Relaxed structures: Fm-3m Al(100) on I4/mmm K2MgH4(001)

2 cells of Al(100) on 1 of K2MgH4(001), with [010] along [010]; the film is strained by +0.2% and +0.2% in the plane and −0.1% along its normal. The learned potential PET-MAD placed the film on the substrate, for up to three pairs of terminations. DFT then relaxed up to 6 Å on each side of the interface, with the rest of the substrate held and the rest of the film rigid, and the same atoms of each slab alone.

The interface (Al12H12K6Mg3), relaxed in r2SCAN+rVV10:
33
Lattice="3.9862 0 0 0 3.9862 0 0 0 44.8" pbc="T T F"
K 1.99 1.988 7.037
H 3.979 3.982 7.001
H 1.991 0.004 8.99
Mg 3.985 0 8.975
H 0.003 1.993 8.994
K 1.987 1.989 10.911
H 3.983 3.985 10.978
K 0 0 13.73
H 1.993 1.993 13.681
H 1.993 0 15.679
H 0 1.993 15.679
Mg 1.993 1.993 15.679
K 0 0 17.628
H 1.993 1.993 17.678
K 1.997 1.983 20.437
H 0.004 3.976 20.381
H 0.004 1.982 22.376
Mg 0.004 3.975 22.376
H 1.997 3.975 22.376
K 1.996 1.982 24.335
H 0.004 3.975 24.368
Al 3.973 1.982 27.741
Al 1.979 3.975 27.741
Al 3.973 3.975 29.743
Al 1.98 1.982 29.752
Al 3.972 1.982 31.753
Al 1.979 3.975 31.753
Al 1.979 1.983 33.835
Al 3.972 3.976 33.835
Al 3.972 1.981 35.845
Al 1.979 3.975 35.845
Al 1.98 1.98 37.871
Al 3.973 3.973 37.871

The strained slab of Fm-3m Al(100) alone (Al12), relaxed in r2SCAN+rVV10:
12
Lattice="3.9862 0 0 0 3.9862 0 0 0 24" pbc="T T F"
Al 3.972 1.985 6.918
Al 1.979 3.978 6.918
Al 1.979 1.985 8.924
Al 3.972 3.978 8.924
Al 3.972 1.985 10.928
Al 1.979 3.978 10.928
Al 1.979 1.985 13.008
Al 3.972 3.978 13.008
Al 3.972 1.984 15.018
Al 1.978 3.977 15.018
Al 1.98 1.983 17.044
Al 3.973 3.976 17.044
